Relaxed crystal structures

Fe14Ni5Ge10 (Amm2), relaxed in r2SCAN:
{"group": "Amm2", "cell": {"a": 5.07, "b": 20.211, "c": 7.071}, "sites": [["Fe", "4c", 0.2506, 0, 0], ["Fe", "8f", 0.2569, 0.1987, -0.0034], ["Fe", "8f", 0.2513, 0.401, -0.0048], ["Ni", "2a", 0, 0, 0.331], ["Ni", "4d", 0, 0.2053, 0.3238], ["Ni", "4d", 0, 0.4032, 0.3358], ["Ge", "2a", 0, 0, 0.6582], ["Ge", "4d", 0, 0.1954, 0.6563], ["Ge", "4d", 0, 0.3982, 0.6704], ["Fe", "4e", 0.5, 0.2053, 0.6792], ["Fe", "4e", 0.5, 0.4068, 0.6375], ["Ge", "2b", 0.5, 0, 0.3615], ["Ge", "4e", 0.5, 0.1926, 0.3381], ["Ge", "4e", 0.5, 0.4082, 0.2994]]}

Fe19As10 (P4), relaxed in r2SCAN:
{"group": "P4", "cell": {"a": 8.289, "c": 5.967}, "sites": [["Fe", "4d", 0.197, 0.9112, 0], ["Fe", "4d", 0.3916, 0.3005, -0.0049], ["Fe", "2c", 0, 0.5, 0.0056], ["Fe", "4d", 0.4017, 0.8082, 0.2941], ["Fe", "4d", 0.288, 0.1084, 0.6989], ["Fe", "1b", 0.5, 0.5, 0.7063], ["As", "1a", 0, 0, 0.6995], ["As", "4d", 0.4072, 0.8066, 0.7127], ["As", "4d", 0.2909, 0.1045, 0.2829], ["As", "1b", 0.5, 0.5, 0.2792]]}

Fe2As (P4/nmm), relaxed in r2SCAN:
{"group": "P4/nmm", "origin": 1, "cell": {"a": 3.83, "c": 5.72}, "sites": [["Fe", "2a", 0, 0, 0], ["Fe", "2c", 0, 0.5, 0.2793], ["As", "2c", 0, 0.5, 0.7186]]}

Fe6SnSb (P-6m2), relaxed in r2SCAN:
{"group": "P-6m2", "cell": {"a": 5.501, "c": 4.344}, "sites": [["Sn", "1c", "1/3", "2/3", 0], ["Fe", "3j", 0.8497, 0.1503, 0], ["Sb", "1f", "2/3", "1/3", 0.5], ["Fe", "3k", 0.15, 0.85, 0.5]]}

Fe21Ge4BAs3 (P-3m1), relaxed in r2SCAN:
{"group": "P-3m1", "cell": {"a": 5.247, "c": 15.038}, "sites": [["B", "1a", 0, 0, 0], ["Ge", "2d", "1/3", "2/3", 0.0734], ["Fe", "6i", 0.8239, 0.1761, 0.0783], ["Ge", "2c", 0, 0, 0.2186], ["Fe", "6i", 0.4992, 0.5008, 0.2164], ["As", "2d", "2/3", "1/3", 0.3577], ["Fe", "6i", 0.175, 0.825, 0.3577], ["As", "1b", 0, 0, 0.5], ["Fe", "3f", 0.5, 0, 0.5]]}

Fe15Cu5Al9 (Cmmm), relaxed in r2SCAN:
{"group": "Cmmm", "cell": {"a": 3.73, "b": 109.845, "c": 3.489}, "sites": [["Cu", "2a", 0, 0, 0], ["Cu", "2c", 0.5, 0, 0.5], ["Cu", "4i", 0, 0.0322, 0], ["Cu", "4i", 0, 0.4838, 0], ["Cu", "4j", 0, 0.016, 0.5], ["Cu", "4j", 0, 0.4676, 0.5], ["Fe", "4i", 0, 0.0668, 0], ["Fe", "4i", 0, 0.1007, 0], ["Fe", "4i", 0, 0.1368, 0], ["Fe", "4i", 0, 0.1709, 0], ["Fe", "4i", 0, 0.207, 0], ["Fe", "4i", 0, 0.2413, 0], ["Fe", "4i", 0, 0.276, 0], ["Fe", "4i", 0, 0.3111, 0], ["Fe", "4i", 0, 0.3461, 0], ["Fe", "4i", 0, 0.3812, 0], ["Fe", "4i", 0, 0.4162, 0], ["Fe", "4i", 0, 0.4499, 0], ["Al", "4j", 0, 0.0486, 0.5], ["Fe", "4j", 0, 0.0838, 0.5], ["Al", "4j", 0, 0.1188, 0.5], ["Fe", "4j", 0, 0.1539, 0.5], ["Al", "4j", 0, 0.189, 0.5], ["Fe", "4j", 0, 0.2241, 0.5], ["Al", "4j", 0, 0.259, 0.5], ["Al", "4j", 0, 0.2933, 0.5], ["Al", "4j", 0, 0.3288, 0.5], ["Al", "4j", 0, 0.3634, 0.5], ["Al", "4j", 0, 0.3989, 0.5], ["Al", "4j", 0, 0.433, 0.5]]}

Fe5Al3 (Pmmm), relaxed in r2SCAN:
{"group": "Pmmm", "cell": {"a": 3.374, "b": 7.782, "c": 3.81}, "sites": [["Fe", "1a", 0, 0, 0], ["Fe", "1d", 0.5, 0, 0.5], ["Fe", "2o", 0.5, 0.2526, 0], ["Al", "2n", 0, 0.2386, 0.5], ["Fe", "1e", 0, 0.5, 0], ["Al", "1h", 0.5, 0.5, 0.5]]}

MoFe17NiAs10 (P2), relaxed in r2SCAN:
{"group": "P2", "cell": {"a": 8.409, "b": 5.98, "c": 8.182, "beta": 91.36}, "sites": [["Fe", "2e", 0.1939, 0.004, 0.9079], ["Fe", "2e", 0.0973, 0.0048, 0.1984], ["Fe", "2e", 0.3932, -0.0076, 0.2949], ["Fe", "2e", 0.703, 0, 0.3926], ["Ni", "1b", 0, -0.0009, 0.5], ["Fe", "1c", 0.5, 0.0106, 0], ["Fe", "2e", 0.39, 0.3008, 0.8001], ["Fe", "2e", 0.2097, 0.3005, 0.4026], ["Fe", "2e", 0.2887, 0.7025, 0.1018], ["Fe", "2e", 0.892, 0.6983, 0.2841], ["Mo", "1d", 0.5, 0.6687, 0.5], ["As", "1a", 0, 0.7058, 0], ["As", "2e", 0.4055, 0.7163, 0.8014], ["As", "2e", 0.1964, 0.7193, 0.4089], ["As", "2e", 0.2954, 0.2859, 0.1009], ["As", "2e", 0.9068, 0.2772, 0.2995], ["As", "1d", 0.5, 0.2544, 0.5]]}

WFe42Ge13As2 (I4mm), relaxed in r2SCAN:
{"group": "I4mm", "cell": {"a": 3.638, "c": 108.856}, "sites": [["W", "2a", 0, 0, 0.2419], ["As", "2a", 0, 0, 0.2642], ["As", "2a", 0, 0, 0.7365], ["Fe", "2a", 0, 0, 0.7594], ["Ge", "2a", 0, 0, 0], ["Ge", "2a", 0, 0, 0.034], ["Ge", "2a", 0, 0, 0.0679], ["Ge", "2a", 0, 0, 0.1019], ["Ge", "2a", 0, 0, 0.1358], ["Ge", "2a", 0, 0, 0.1697], ["Ge", "2a", 0, 0, 0.2039], ["Ge", "2a", 0, 0, 0.9661], ["Ge", "2a", 0, 0, 0.9322], ["Ge", "2a", 0, 0, 0.8982], ["Ge", "2a", 0, 0, 0.8643], ["Ge", "2a", 0, 0, 0.8303], ["Ge", "2a", 0, 0, 0.7963], ["Fe", "2a", 0, 0, 0.5], ["Fe", "2a", 0, 0, 0.534], ["Fe", "2a", 0, 0, 0.5679], ["Fe", "2a", 0, 0, 0.6018], ["Fe", "2a", 0, 0, 0.6359], ["Fe", "2a", 0, 0, 0.6698], ["Fe", "2a", 0, 0, 0.7031], ["Fe", "2a", 0, 0, 0.4661], ["Fe", "2a", 0, 0, 0.4322], ["Fe", "2a", 0, 0, 0.3982], ["Fe", "2a", 0, 0, 0.3642], ["Fe", "2a", 0, 0, 0.3303], ["Fe", "2a", 0, 0, 0.2968], ["Fe", "4b", 0, 0.5, 0.017], ["Fe", "4b", 0, 0.5, 0.051], ["Fe", "4b", 0, 0.5, 0.0849], ["Fe", "4b", 0, 0.5, 0.1189], ["Fe", "4b", 0, 0.5, 0.1528], ["Fe", "4b", 0, 0.5, 0.1866], ["Fe", "4b", 0, 0.5, 0.2207], ["Fe", "4b", 0, 0.5, 0.9831], ["Fe", "4b", 0, 0.5, 0.9491], ["Fe", "4b", 0, 0.5, 0.9152], ["Fe", "4b", 0, 0.5, 0.8812], ["Fe", "4b", 0, 0.5, 0.8473], ["Fe", "4b", 0, 0.5, 0.8134], ["Fe", "4b", 0, 0.5, 0.7793]]}

WFe39Co2Si12As4 (Cmm2), relaxed in r2SCAN:
{"group": "Cmm2", "cell": {"a": 7.747, "b": 7.746, "c": 23.327}, "sites": [["W", "2a", 0, 0, 0.8234], ["Fe", "2b", 0, 0.5, 0.8206], ["As", "4c", 0.25, 0.25, 0.8243], ["As", "2a", 0, 0, 0.9329], ["As", "2b", 0, 0.5, 0.9299], ["Fe", "4d", 0.2533, 0, -0.0054], ["Fe", "4e", 0, 0.2533, -0.0054], ["Fe", "4d", 0.2491, 0, 0.1246], ["Fe", "4e", 0, 0.2491, 0.1247], ["Fe", "4d", 0.2502, 0, 0.2517], ["Fe", "4e", 0, 0.2502, 0.2519], ["Co", "4d", 0.2499, 0, 0.376], ["Fe", "4e", 0, 0.2499, 0.376], ["Fe", "4d", 0.2502, 0, 0.5005], ["Fe", "4e", 0, 0.2502, 0.5003], ["Fe", "4d", 0.249, 0, 0.6271], ["Fe", "4e", 0, 0.249, 0.627], ["Fe", "4d", 0.2518, 0, 0.7551], ["Fe", "4e", 0, 0.2518, 0.7551], ["Si", "4c", 0.25, 0.25, 0.0627], ["Fe", "2a", 0, 0, 0.0619], ["Fe", "2b", 0, 0.5, 0.0632], ["Fe", "4c", 0.25, 0.25, 0.1883], ["Si", "2a", 0, 0, 0.1886], ["Si", "2b", 0, 0.5, 0.1881], ["Si", "4c", 0.25, 0.25, 0.3166], ["Fe", "2a", 0, 0, 0.314], ["Fe", "2b", 0, 0.5, 0.3141], ["Fe", "4c", 0.25, 0.25, 0.4379], ["Si", "2a", 0, 0, 0.4353], ["Si", "2b", 0, 0.5, 0.4351], ["Si", "4c", 0.25, 0.25, 0.5644], ["Fe", "2a", 0, 0, 0.5638], ["Fe", "2b", 0, 0.5, 0.5641], ["Fe", "4c", 0.25, 0.25, 0.6896], ["Si", "2a", 0, 0, 0.6907], ["Si", "2b", 0, 0.5, 0.6881]]}

WFe42Si13As2 (I4mm), relaxed in r2SCAN:
{"group": "I4mm", "cell": {"a": 3.962, "c": 84.664}, "sites": [["W", "2a", 0, 0, 0.235], ["As", "2a", 0, 0, 0.2654], ["As", "2a", 0, 0, 0.7359], ["Fe", "2a", 0, 0, 0.7659], ["Si", "2a", 0, 0, 0], ["Fe", "2a", 0, 0, 0.0333], ["Si", "2a", 0, 0, 0.0667], ["Fe", "2a", 0, 0, 0.1], ["Si", "2a", 0, 0, 0.1334], ["Fe", "2a", 0, 0, 0.1667], ["Si", "2a", 0, 0, 0.2], ["Fe", "2a", 0, 0, 0.9666], ["Si", "2a", 0, 0, 0.9333], ["Fe", "2a", 0, 0, 0.8999], ["Si", "2a", 0, 0, 0.8666], ["Fe", "2a", 0, 0, 0.8332], ["Si", "2a", 0, 0, 0.8], ["Fe", "2a", 0, 0, 0.5], ["Si", "2a", 0, 0, 0.5333], ["Fe", "2a", 0, 0, 0.5667], ["Si", "2a", 0, 0, 0.6001], ["Fe", "2a", 0, 0, 0.6334], ["Si", "2a", 0, 0, 0.6668], ["Fe", "2a", 0, 0, 0.6999], ["Si", "2a", 0, 0, 0.4666], ["Fe", "2a", 0, 0, 0.4333], ["Si", "2a", 0, 0, 0.4], ["Fe", "2a", 0, 0, 0.3666], ["Si", "2a", 0, 0, 0.3331], ["Fe", "2a", 0, 0, 0.3002], ["Fe", "4b", 0, 0.5, 0.0167], ["Fe", "4b", 0, 0.5, 0.05], ["Fe", "4b", 0, 0.5, 0.0834], ["Fe", "4b", 0, 0.5, 0.1167], ["Fe", "4b", 0, 0.5, 0.1501], ["Fe", "4b", 0, 0.5, 0.1836], ["Fe", "4b", 0, 0.5, 0.2177], ["Fe", "4b", 0, 0.5, 0.9833], ["Fe", "4b", 0, 0.5, 0.95], ["Fe", "4b", 0, 0.5, 0.9166], ["Fe", "4b", 0, 0.5, 0.8833], ["Fe", "4b", 0, 0.5, 0.8499], ["Fe", "4b", 0, 0.5, 0.8165], ["Fe", "4b", 0, 0.5, 0.7827]]}

MoFe42Si13As2 (I4mm), relaxed in r2SCAN:
{"group": "I4mm", "cell": {"a": 3.864, "c": 89.735}, "sites": [["Mo", "2a", 0, 0, 0.2368], ["As", "2a", 0, 0, 0.2655], ["As", "2a", 0, 0, 0.7367], ["Fe", "2a", 0, 0, 0.7656], ["Si", "2a", 0, 0, 0], ["Fe", "2a", 0, 0, 0.0335], ["Si", "2a", 0, 0, 0.067], ["Fe", "2a", 0, 0, 0.1005], ["Si", "2a", 0, 0, 0.134], ["Fe", "2a", 0, 0, 0.1676], ["Si", "2a", 0, 0, 0.2007], ["Fe", "2a", 0, 0, 0.9665], ["Si", "2a", 0, 0, 0.933], ["Fe", "2a", 0, 0, 0.8996], ["Si", "2a", 0, 0, 0.8661], ["Fe", "2a", 0, 0, 0.8324], ["Si", "2a", 0, 0, 0.7994], ["Fe", "2a", 0, 0, 0.5], ["Si", "2a", 0, 0, 0.5335], ["Fe", "2a", 0, 0, 0.567], ["Si", "2a", 0, 0, 0.6005], ["Fe", "2a", 0, 0, 0.634], ["Si", "2a", 0, 0, 0.6676], ["Fe", "2a", 0, 0, 0.7003], ["Si", "2a", 0, 0, 0.4665], ["Fe", "2a", 0, 0, 0.433], ["Si", "2a", 0, 0, 0.3995], ["Fe", "2a", 0, 0, 0.3661], ["Si", "2a", 0, 0, 0.3323], ["Fe", "2a", 0, 0, 0.2996], ["Fe", "4b", 0, 0.5, 0.0168], ["Fe", "4b", 0, 0.5, 0.0503], ["Fe", "4b", 0, 0.5, 0.0837], ["Fe", "4b", 0, 0.5, 0.1172], ["Fe", "4b", 0, 0.5, 0.1508], ["Fe", "4b", 0, 0.5, 0.1842], ["Fe", "4b", 0, 0.5, 0.218], ["Fe", "4b", 0, 0.5, 0.9833], ["Fe", "4b", 0, 0.5, 0.9498], ["Fe", "4b", 0, 0.5, 0.9163], ["Fe", "4b", 0, 0.5, 0.8828], ["Fe", "4b", 0, 0.5, 0.8493], ["Fe", "4b", 0, 0.5, 0.8158], ["Fe", "4b", 0, 0.5, 0.7825]]}
